Relaxed crystal structures

MnPd3Ge2 (Pnma), relaxed in r2SCAN:
{"group": "Pnma", "cell": {"a": 6.896, "b": 3.181, "c": 16.474}, "sites": [["Mn", "4c", 0.0118, 0.25, 0.2098], ["Pd", "4c", 0.0359, 0.25, 0.9253], ["Pd", "4c", 0.1026, 0.25, 0.4346], ["Pd", "4c", 0.1725, 0.25, 0.6706], ["Ge", "4c", 0.2453, 0.25, 0.0503], ["Ge", "4c", 0.3015, 0.25, 0.8168]]}

Y3PdGe2 (Pnma), relaxed in r2SCAN:
{"group": "Pnma", "cell": {"a": 11.564, "b": 4.277, "c": 11.343}, "sites": [["Y", "4c", 0.3769, 0.25, 0.4409], ["Y", "4c", 0.055, 0.25, 0.3723], ["Y", "4c", 0.2188, 0.25, 0.695], ["Pd", "4c", 0.1271, 0.25, 0.1276], ["Ge", "4c", 0.4899, 0.25, 0.6889], ["Ge", "4c", 0.3137, 0.25, -0.002]]}

Gd3NiGe2 (Pnma), relaxed in r2SCAN:
{"group": "Pnma", "cell": {"a": 11.526, "b": 4.162, "c": 11.455}, "sites": [["Gd", "4c", 0.3816, 0.25, 0.4432], ["Gd", "4c", 0.0582, 0.25, 0.374], ["Gd", "4c", 0.2169, 0.25, 0.697], ["Ni", "4c", 0.1286, 0.25, 0.133], ["Ge", "4c", 0.478, 0.25, 0.6875], ["Ge", "4c", 0.3041, 0.25, 0.0055]]}

ScRhGe (Pnma), relaxed in r2SCAN:
{"group": "Pnma", "cell": {"a": 6.705, "b": 3.861, "c": 15.414}, "sites": [["Sc", "4c", 0.0138, 0.25, 0.2215], ["Rh", "4c", 0.0251, 0.25, 0.9309], ["Sc", "4c", 0.1703, 0.25, 0.4376], ["Rh", "4c", 0.141, 0.25, 0.6482], ["Ge", "4c", 0.2256, 0.25, 0.067], ["Ge", "4c", 0.2737, 0.25, 0.8089]]}

ScTiRh2Ge2 (Pnma), relaxed in r2SCAN:
{"group": "Pnma", "cell": {"a": 6.541, "b": 3.872, "c": 15.048}, "sites": [["Ti", "4c", 0.0092, 0.25, 0.2247], ["Rh", "4c", 0.0252, 0.25, 0.9297], ["Sc", "4c", 0.1718, 0.25, 0.4367], ["Rh", "4c", 0.1366, 0.25, 0.6501], ["Ge", "4c", 0.2242, 0.25, 0.0699], ["Ge", "4c", 0.27, 0.25, 0.8046]]}

ScPtGe (Pnma), relaxed in r2SCAN:
{"group": "Pnma", "cell": {"a": 15.028, "b": 4.196, "c": 6.67}, "sites": [["Sc", "4c", 0.1333, 0.75, 0.0043], ["Sc", "4c", 0.1096, 0.75, 0.5002], ["Pt", "4c", 0.044, 0.25, 0.2123], ["Pt", "4c", 0.2048, 0.25, 0.6913], ["Ge", "4c", 0.0447, 0.25, 0.7939], ["Ge", "4c", 0.2083, 0.25, 0.2921]]}

Sc2RhPtGe2 (Pnma), relaxed in r2SCAN:
{"group": "Pnma", "cell": {"a": 15.147, "b": 4.14, "c": 6.593}, "sites": [["Sc", "4c", 0.1404, 0.75, -0.024], ["Sc", "4c", 0.1127, 0.75, 0.4832], ["Rh", "4c", 0.0371, 0.25, 0.1576], ["Pt", "4c", 0.2045, 0.25, 0.6769], ["Ge", "4c", 0.043, 0.25, 0.7708], ["Ge", "4c", 0.1996, 0.25, 0.2622]]}
